Relaxed structures from a DFT study of CH3CH2CH3 adsorbed on Ni/Si-terminated NiSi(111)

They can include metastable forms and reference structures, such as a clean host or a free molecule. Learned potentials proposed many of the starting structures, and made any amorphous part.

A slab (C3H8Ni42Si48), relaxed in rev-vdW-DF2 with the first 51 atoms held:
101
Lattice="12.2077 0 0 -3.6401 9.4845 0 0 0 25" pbc="T T F"
Si 10.925 0.632 6
Si 5.643 3.794 6
Si 0.36 6.955 6
Ni 10.224 2.833 6.214
Ni 4.942 5.995 6.214
Ni -0.341 9.156 6.214
Si 5.426 0.475 6.349
Si 0.144 3.637 6.349
Si 7.069 6.798 6.349
Si 1.746 1.488 6.425
Si 8.671 4.65 6.425
Si 3.389 7.811 6.425
Ni 3.874 2.291 6.56
Ni -1.409 5.453 6.56
Ni 5.516 8.614 6.56
Si 8.455 1.331 6.774
Si 3.172 4.492 6.774
Si -2.11 7.654 6.774
Ni 6.365 2.25 7.511
Ni 1.083 5.412 7.511
Ni 8.008 8.573 7.511
Ni -0.119 1.743 7.78
Ni 6.806 4.905 7.78
Ni 1.523 8.066 7.78
Si 9.998 2.662 8.517
Si 4.716 5.824 8.517
Si -0.567 8.985 8.517
Ni 2.372 1.702 8.731
Ni 9.297 4.863 8.731
Ni 4.015 8.025 8.731
Si 6.102 0.357 8.942
Si 4.499 2.505 8.866
Si 0.82 3.518 8.942
Si -0.783 5.667 8.866
Si 7.745 6.68 8.942
Si 6.142 8.828 8.866
Ni 8.229 1.16 9.077
Ni 2.947 4.321 9.077
Ni -2.336 7.483 9.077
Si 0.603 0.2 9.291
Si 7.528 3.361 9.291
Si 2.246 6.522 9.291
Ni 10.721 1.119 10.028
Ni 5.438 4.28 10.028
Ni 0.156 7.441 10.028
Ni 4.236 0.612 10.296
Ni -1.046 3.773 10.296
Ni 5.879 6.934 10.296
Si 2.147 1.531 11.033
Si 9.072 4.692 11.033
Si 3.789 7.854 11.033
Ni 6.724 0.554 11.225
Ni 1.442 3.716 11.227
Ni 8.366 6.879 11.229
Si 8.86 1.344 11.413
Si 3.579 4.503 11.417
Si -1.704 7.666 11.414
Si 5.171 2.364 11.491
Si -0.112 5.525 11.489
Si 6.814 8.691 11.486
Ni 0.382 0.004 11.573
Ni 7.306 3.165 11.573
Ni 2.023 6.325 11.569
Si -0.318 2.225 11.795
Si 6.608 5.385 11.793
Si 1.325 8.547 11.793
Ni 9.765 3.138 12.543
Ni 4.478 6.3 12.549
Ni -0.801 9.461 12.544
Ni 3.285 2.616 12.86
Ni -1.995 5.776 12.857
Ni 4.928 8.94 12.856
Si 6.554 0.29 13.63
Si 1.271 3.456 13.634
Si 8.204 6.611 13.637
Ni 5.719 2.526 13.719
Ni 0.433 5.689 13.719
Ni 7.367 8.851 13.715
Si 0.933 0.046 13.937
Si 7.854 3.198 13.937
Si 2.566 6.364 13.926
Si 9.497 1.244 14.029
Ni -0.5 1.866 13.988
Si 4.214 4.403 14.035
Ni 6.426 5.025 13.986
Si -1.07 7.568 14.032
Ni 1.139 8.19 13.985
Si 4.198 0.909 14.238
Si -1.086 4.069 14.238
Si 5.854 7.232 14.211
H 3.958 7.45 16.186
H 7.072 0.388 16.671
H 8.794 0.03 16.962
H 1.655 8.002 17.064
C 3.817 7.802 17.231
C 4.129 9.293 17.301
H 2.185 6.393 17.602
C 2.397 7.47 17.682
H 4.548 7.235 17.832
H 7.667 0.186 18.331
H 2.239 7.772 18.729

A slab (C3H8Ni42Si48), relaxed in rev-vdW-DF2 with the first 51 atoms held:
101
Lattice="12.2077 0 0 -3.6401 9.4845 0 0 0 25" pbc="T T F"
Si 10.925 0.632 6
Si 5.643 3.794 6
Si 0.36 6.955 6
Ni 10.224 2.833 6.214
Ni 4.942 5.995 6.214
Ni -0.341 9.156 6.214
Si 5.426 0.475 6.349
Si 0.144 3.637 6.349
Si 7.069 6.798 6.349
Si 1.746 1.488 6.425
Si 8.671 4.65 6.425
Si 3.389 7.811 6.425
Ni 3.874 2.291 6.56
Ni -1.409 5.453 6.56
Ni 5.516 8.614 6.56
Si 8.455 1.331 6.774
Si 3.172 4.492 6.774
Si -2.11 7.654 6.774
Ni 6.365 2.25 7.511
Ni 1.083 5.412 7.511
Ni 8.008 8.573 7.511
Ni -0.119 1.743 7.78
Ni 6.806 4.905 7.78
Ni 1.523 8.066 7.78
Si 9.998 2.662 8.517
Si 4.716 5.824 8.517
Si -0.567 8.985 8.517
Ni 2.372 1.702 8.731
Ni 9.297 4.863 8.731
Ni 4.015 8.025 8.731
Si 6.102 0.357 8.942
Si 4.499 2.505 8.866
Si 0.82 3.518 8.942
Si -0.783 5.667 8.866
Si 7.745 6.68 8.942
Si 6.142 8.828 8.866
Ni 8.229 1.16 9.077
Ni 2.947 4.321 9.077
Ni -2.336 7.483 9.077
Si 0.603 0.2 9.291
Si 7.528 3.361 9.291
Si 2.246 6.522 9.291
Ni 10.721 1.119 10.028
Ni 5.438 4.28 10.028
Ni 0.156 7.441 10.028
Ni 4.236 0.612 10.296
Ni -1.046 3.773 10.296
Ni 5.879 6.934 10.296
Si 2.147 1.531 11.033
Si 9.072 4.692 11.033
Si 3.789 7.854 11.033
Ni 6.724 0.555 11.224
Ni 1.442 3.716 11.226
Ni 8.365 6.879 11.231
Si 8.86 1.344 11.414
Si 3.579 4.502 11.416
Si -1.705 7.665 11.414
Si 5.171 2.364 11.491
Si -0.11 5.525 11.489
Si 6.814 8.692 11.482
Ni 0.383 0.004 11.573
Ni 7.306 3.165 11.573
Ni 2.024 6.326 11.572
Si -0.318 2.225 11.795
Si 6.608 5.385 11.793
Si 1.326 8.547 11.793
Ni 9.765 3.137 12.544
Ni 4.476 6.298 12.546
Ni -0.8 9.46 12.542
Ni 3.285 2.616 12.859
Ni -1.994 5.774 12.857
Ni 4.929 8.941 12.855
Si 6.554 0.291 13.628
Si 1.272 3.456 13.633
Si 8.206 6.606 13.64
Ni 5.719 2.526 13.719
Ni 0.434 5.688 13.72
Ni 7.369 8.848 13.709
Si 0.935 0.044 13.936
Si 7.854 3.199 13.937
Si 2.567 6.364 13.937
Si 9.498 1.243 14.032
Ni -0.499 1.864 13.987
Si 4.213 4.404 14.037
Ni 6.425 5.023 13.987
Si -1.069 7.567 14.031
Ni 1.141 8.188 13.984
Si 4.198 0.908 14.235
Si -1.085 4.067 14.237
Si 5.855 7.228 14.197
H 4.196 7.812 16.245
H 7.335 0.761 16.712
H 2.286 9.214 17.057
H 6.099 9.28 17.052
C 4.215 8.207 17.284
C 3.318 9.439 17.364
H 6.293 7.603 17.608
C 5.657 8.497 17.69
H 3.802 7.399 17.911
H 6.928 0.352 18.391
H 5.707 8.853 18.731

A slab (C3H8Ni42Si48), relaxed in rev-vdW-DF2 with the first 51 atoms held:
101
Lattice="12.2077 0 0 -3.6401 9.4845 0 0 0 25" pbc="T T F"
Si 10.925 0.632 6
Si 5.643 3.794 6
Si 0.36 6.955 6
Ni 10.224 2.833 6.214
Ni 4.942 5.995 6.214
Ni -0.341 9.156 6.214
Si 5.426 0.475 6.349
Si 0.144 3.637 6.349
Si 7.069 6.798 6.349
Si 1.746 1.488 6.425
Si 8.671 4.65 6.425
Si 3.389 7.811 6.425
Ni 3.874 2.291 6.56
Ni -1.409 5.453 6.56
Ni 5.516 8.614 6.56
Si 8.455 1.331 6.774
Si 3.172 4.492 6.774
Si -2.11 7.654 6.774
Ni 6.365 2.25 7.511
Ni 1.083 5.412 7.511
Ni 8.008 8.573 7.511
Ni -0.119 1.743 7.78
Ni 6.806 4.905 7.78
Ni 1.523 8.066 7.78
Si 9.998 2.662 8.517
Si 4.716 5.824 8.517
Si -0.567 8.985 8.517
Ni 2.372 1.702 8.731
Ni 9.297 4.863 8.731
Ni 4.015 8.025 8.731
Si 6.102 0.357 8.942
Si 4.499 2.505 8.866
Si 0.82 3.518 8.942
Si -0.783 5.667 8.866
Si 7.745 6.68 8.942
Si 6.142 8.828 8.866
Ni 8.229 1.16 9.077
Ni 2.947 4.321 9.077
Ni -2.336 7.483 9.077
Si 0.603 0.2 9.291
Si 7.528 3.361 9.291
Si 2.246 6.522 9.291
Ni 10.721 1.119 10.028
Ni 5.438 4.28 10.028
Ni 0.156 7.441 10.028
Ni 4.236 0.612 10.296
Ni -1.046 3.773 10.296
Ni 5.879 6.934 10.296
Si 2.147 1.531 11.033
Si 9.072 4.692 11.033
Si 3.789 7.854 11.033
Ni 6.723 0.556 11.229
Ni 1.441 3.716 11.225
Ni 8.367 6.877 11.227
Si 8.861 1.343 11.414
Si 3.577 4.505 11.413
Si -1.703 7.664 11.417
Si 5.171 2.368 11.486
Si -0.112 5.526 11.491
Si 6.813 8.687 11.489
Ni 0.38 0.002 11.568
Ni 7.307 3.166 11.573
Ni 2.024 6.327 11.573
Si -0.318 2.224 11.793
Si 6.607 5.386 11.795
Si 1.326 8.546 11.793
Ni 9.764 3.138 12.543
Ni 4.482 6.3 12.544
Ni -0.804 9.461 12.549
Ni 3.286 2.617 12.856
Ni -1.998 5.777 12.86
Ni 4.93 8.937 12.857
Si 6.561 0.288 13.637
Si 1.271 3.452 13.63
Si 8.196 6.618 13.634
Ni 5.724 2.528 13.715
Ni 0.436 5.688 13.719
Ni 7.358 8.85 13.719
Si 0.923 0.041 13.925
Si 7.858 3.208 13.936
Si 2.571 6.359 13.937
Si 9.495 1.245 14.032
Ni -0.504 1.866 13.984
Si 4.214 4.405 14.03
Ni 6.425 5.028 13.988
Si -1.069 7.565 14.036
Ni 1.142 8.187 13.986
Si 4.211 0.909 14.211
Si -1.085 4.07 14.238
Si 5.839 7.231 14.238
H 2.317 1.136 16.18
H 1.668 3.525 16.678
H 3.407 3.255 16.96
H -0.008 1.566 17.069
C 2.161 1.474 17.227
C 2.397 2.98 17.302
H -3.035 9.467 17.596
C 0.763 1.069 17.681
H 2.923 0.943 17.823
H 2.28 3.346 18.334
H 0.593 1.355 18.73

A slab (C3H8Ni42Si48), relaxed in rev-vdW-DF2 with the first 51 atoms held:
101
Lattice="12.2077 0 0 -3.6401 9.4845 0 0 0 25" pbc="T T F"
Si 10.925 0.632 6
Si 5.643 3.794 6
Si 0.36 6.955 6
Ni 10.224 2.833 6.214
Ni 4.942 5.995 6.214
Ni -0.341 9.156 6.214
Si 5.426 0.475 6.349
Si 0.144 3.637 6.349
Si 7.069 6.798 6.349
Si 1.746 1.488 6.425
Si 8.671 4.65 6.425
Si 3.389 7.811 6.425
Ni 3.874 2.291 6.56
Ni -1.409 5.453 6.56
Ni 5.516 8.614 6.56
Si 8.455 1.331 6.774
Si 3.172 4.492 6.774
Si -2.11 7.654 6.774
Ni 6.365 2.25 7.511
Ni 1.083 5.412 7.511
Ni 8.008 8.573 7.511
Ni -0.119 1.743 7.78
Ni 6.806 4.905 7.78
Ni 1.523 8.066 7.78
Si 9.998 2.662 8.517
Si 4.716 5.824 8.517
Si -0.567 8.985 8.517
Ni 2.372 1.702 8.731
Ni 9.297 4.863 8.731
Ni 4.015 8.025 8.731
Si 6.102 0.357 8.942
Si 4.499 2.505 8.866
Si 0.82 3.518 8.942
Si -0.783 5.667 8.866
Si 7.745 6.68 8.942
Si 6.142 8.828 8.866
Ni 8.229 1.16 9.077
Ni 2.947 4.321 9.077
Ni -2.336 7.483 9.077
Si 0.603 0.2 9.291
Si 7.528 3.361 9.291
Si 2.246 6.522 9.291
Ni 10.721 1.119 10.028
Ni 5.438 4.28 10.028
Ni 0.156 7.441 10.028
Ni 4.236 0.612 10.296
Ni -1.046 3.773 10.296
Ni 5.879 6.934 10.296
Si 2.147 1.531 11.033
Si 9.072 4.692 11.033
Si 3.789 7.854 11.033
Ni 6.724 0.554 11.225
Ni 1.442 3.716 11.227
Ni 8.366 6.879 11.229
Si 8.86 1.343 11.413
Si 3.579 4.503 11.417
Si -1.705 7.666 11.414
Si 5.171 2.364 11.491
Si -0.112 5.525 11.489
Si 6.814 8.691 11.486
Ni 0.382 0.004 11.573
Ni 7.306 3.165 11.573
Ni 2.023 6.325 11.568
Si -0.318 2.225 11.795
Si 6.608 5.385 11.793
Si 1.325 8.547 11.793
Ni 9.764 3.138 12.544
Ni 4.478 6.3 12.549
Ni -0.801 9.461 12.544
Ni 3.285 2.616 12.86
Ni -1.995 5.776 12.857
Ni 4.928 8.939 12.857
Si 6.553 0.29 13.63
Si 1.271 3.456 13.634
Si 8.204 6.611 13.637
Ni 5.718 2.526 13.719
Ni 0.433 5.689 13.719
Ni 7.367 8.851 13.715
Si 0.933 0.046 13.936
Si 7.854 3.197 13.937
Si 2.565 6.365 13.925
Si 9.496 1.244 14.03
Ni -0.501 1.866 13.988
Si 4.214 4.403 14.036
Ni 6.425 5.025 13.986
Si -1.071 7.568 14.032
Ni 1.139 8.189 13.984
Si 4.197 0.909 14.239
Si -1.086 4.069 14.238
Si 5.854 7.231 14.21
H 3.955 7.427 16.174
H 6.919 0.32 16.682
H 8.665 0.075 16.946
H 1.634 7.824 17.09
C 3.807 7.761 17.224
C 4.022 9.27 17.298
H 2.275 6.247 17.607
C 2.418 7.336 17.692
H 4.582 7.239 17.81
H 7.551 0.149 18.332
H 2.257 7.618 18.744

A slab (C3H8Ni42Si48), relaxed in rev-vdW-DF2 with the first 51 atoms held:
101
Lattice="12.2077 0 0 -3.6401 9.4845 0 0 0 25" pbc="T T F"
Si 10.925 0.632 6
Si 5.643 3.794 6
Si 0.36 6.955 6
Ni 10.224 2.833 6.214
Ni 4.942 5.995 6.214
Ni -0.341 9.156 6.214
Si 5.426 0.475 6.349
Si 0.144 3.637 6.349
Si 7.069 6.798 6.349
Si 1.746 1.488 6.425
Si 8.671 4.65 6.425
Si 3.389 7.811 6.425
Ni 3.874 2.291 6.56
Ni -1.409 5.453 6.56
Ni 5.516 8.614 6.56
Si 8.455 1.331 6.774
Si 3.172 4.492 6.774
Si -2.11 7.654 6.774
Ni 6.365 2.25 7.511
Ni 1.083 5.412 7.511
Ni 8.008 8.573 7.511
Ni -0.119 1.743 7.78
Ni 6.806 4.905 7.78
Ni 1.523 8.066 7.78
Si 9.998 2.662 8.517
Si 4.716 5.824 8.517
Si -0.567 8.985 8.517
Ni 2.372 1.702 8.731
Ni 9.297 4.863 8.731
Ni 4.015 8.025 8.731
Si 6.102 0.357 8.942
Si 4.499 2.505 8.866
Si 0.82 3.518 8.942
Si -0.783 5.667 8.866
Si 7.745 6.68 8.942
Si 6.142 8.828 8.866
Ni 8.229 1.16 9.077
Ni 2.947 4.321 9.077
Ni -2.336 7.483 9.077
Si 0.603 0.2 9.291
Si 7.528 3.361 9.291
Si 2.246 6.522 9.291
Ni 10.721 1.119 10.028
Ni 5.438 4.28 10.028
Ni 0.156 7.441 10.028
Ni 4.236 0.612 10.296
Ni -1.046 3.773 10.296
Ni 5.879 6.934 10.296
Si 2.147 1.531 11.033
Si 9.072 4.692 11.033
Si 3.789 7.854 11.033
Ni 6.724 0.554 11.223
Ni 1.442 3.717 11.226
Ni 8.366 6.878 11.227
Si 8.86 1.344 11.414
Si 3.579 4.505 11.415
Si -1.705 7.666 11.414
Si 5.172 2.365 11.49
Si -0.113 5.526 11.491
Si 6.813 8.689 11.489
Ni 0.381 0.005 11.573
Ni 7.306 3.166 11.573
Ni 2.022 6.325 11.568
Si -0.318 2.225 11.795
Si 6.607 5.386 11.795
Si 1.324 8.547 11.794
Ni 9.764 3.139 12.544
Ni -0.802 9.462 12.545
Ni 4.479 6.302 12.551
Ni 3.283 2.617 12.856
Ni -1.998 5.778 12.859
Ni 4.927 8.941 12.856
Si 6.553 0.295 13.626
Si 1.271 3.46 13.633
Si 8.197 6.617 13.634
Ni 5.717 2.53 13.718
Ni 0.432 5.693 13.722
Ni 7.362 8.855 13.717
Si 0.93 0.047 13.937
Si 7.853 3.201 13.938
Si 2.565 6.368 13.925
Si 9.495 1.246 14.032
Ni -0.501 1.87 13.988
Si 4.212 4.403 14.03
Ni 6.424 5.029 13.987
Si -1.073 7.57 14.032
Ni 1.138 8.194 13.988
Si 4.195 0.915 14.235
Si -1.087 4.072 14.238
Si 5.847 7.236 14.23
H 7.626 0.117 16.368
H 3.927 7.026 16.495
H 1.804 8.377 16.755
C 7.096 0.157 17.336
H 6.5 1.082 17.348
C 3.401 7.109 17.464
C 2.591 8.399 17.531
H 2.766 6.216 17.573
H 7.864 0.237 18.121
H 4.173 7.077 18.249
H 2.064 8.459 18.498
